Relaxed crystal structures

BaGe2 (Pnma), relaxed in r2SCAN:
{"group": "Pnma", "cell": {"a": 9.182, "b": 6.845, "c": 11.701}, "sites": [["Ba", "4c", 0.0137, 0.25, 0.192], ["Ba", "4c", 0.3458, 0.25, 0.9059], ["Ge", "4c", 0.1956, 0.25, 0.4608], ["Ge", "4c", 0.4221, 0.25, 0.5907], ["Ge", "8d", 0.1934, 0.0647, 0.6483]]}

BaGe2 (I41/amd), relaxed in r2SCAN:
{"group": "I4_1/amd", "origin": 1, "cell": {"a": 4.793, "c": 14.722}, "sites": [["Ba", "4a", 0, 0, 0], ["Ge", "8e", 0, 0, 0.417]]}

BaGe2 (P-3m1), relaxed in r2SCAN:
{"group": "P-3m1", "cell": {"a": 4.245, "c": 5.37}, "sites": [["Ba", "1a", 0, 0, 0], ["Ge", "2d", "1/3", "2/3", 0.4136]]}

BaGe2 (P6/mmm), relaxed in r2SCAN:
{"group": "P6/mmm", "cell": {"a": 4.477, "c": 4.9}, "sites": [["Ba", "1a", 0, 0, 0], ["Ge", "2d", "1/3", "2/3", 0.5]]}

BaGe2 (P42/mmc), relaxed in r2SCAN:
{"group": "P4_2/mmc", "cell": {"a": 4.808, "c": 14.712}, "sites": [["Ba", "2f", 0.5, 0.5, 0.25], ["Ba", "2d", 0.5, 0, 0], ["Ge", "4g", 0, 0, 0.1658], ["Ge", "4i", 0, 0.5, 0.0856]]}

BaGe2 (Cmcm), relaxed in r2SCAN:
{"group": "Cmcm", "cell": {"a": 4.037, "b": 21.794, "c": 3.95}, "sites": [["Ba", "4c", 0, 0.1148, 0.25], ["Ge", "4c", 0, 0.7492, 0.25], ["Ge", "4c", 0, 0.468, 0.25]]}

BaGe2 (P63/mmc), relaxed in r2SCAN:
{"group": "P6_3/mmc", "cell": {"a": 4.216, "c": 10.816}, "sites": [["Ba", "2b", 0, 0, 0.25], ["Ge", "4f", "1/3", "2/3", 0.4585]]}

BaGe2 (C2), relaxed in r2SCAN:
{"group": "C2", "cell": {"a": 8.549, "b": 10.198, "c": 10.653, "beta": 90.42}, "sites": [["Ba", "4c", 0.6527, 0, 0.2314], ["Ba", "2a", 0, 0.1945, 0], ["Ba", "2b", 0, 0.1846, 0.5], ["Ba", "2b", 0, 0.7917, 0.5], ["Ge", "4c", 0.056, -0.0247, 0.2295], ["Ge", "4c", 0.347, -0.0116, 0.457], ["Ge", "4c", 0.2889, -0.0131, 0.0871], ["Ge", "4c", 0.2766, 0.1498, 0.2701], ["Ge", "4c", 0.2887, 0.827, 0.2712]]}

BaGe2 (Imma), relaxed in r2SCAN:
{"group": "Imma", "cell": {"a": 4.902, "b": 4.73, "c": 29.377}, "sites": [["Ba", "4e", 0, 0.25, 0.564], ["Ba", "4e", 0, 0.25, 0.3113], ["Ge", "4e", 0, 0.25, 0.0189], ["Ge", "4e", 0, 0.25, 0.1051], ["Ge", "4e", 0, 0.25, 0.8548], ["Ge", "4e", 0, 0.25, 0.7713]]}

BaGe2 (Imma), relaxed in r2SCAN:
{"group": "Imma", "cell": {"a": 4.909, "b": 4.688, "c": 44.425}, "sites": [["Ba", "4e", 0, 0.25, 0.5415], ["Ba", "4e", 0, 0.25, 0.3742], ["Ba", "4e", 0, 0.25, 0.709], ["Ge", "4e", 0, 0.25, 0.0132], ["Ge", "4e", 0, 0.25, 0.071], ["Ge", "4e", 0, 0.25, 0.9031], ["Ge", "4e", 0, 0.25, 0.8462], ["Ge", "4e", 0, 0.25, 0.1806], ["Ge", "4e", 0, 0.25, 0.236]]}

BaGe2 (Cmmm), relaxed in r2SCAN:
{"group": "Cmmm", "cell": {"a": 4.875, "b": 22.012, "c": 4.754}, "sites": [["Ba", "2c", 0.5, 0, 0.5], ["Ba", "4i", 0, 0.3315, 0], ["Ge", "4i", 0, 0.0572, 0], ["Ge", "4j", 0, 0.1101, 0.5], ["Ge", "4j", 0, 0.2218, 0.5]]}
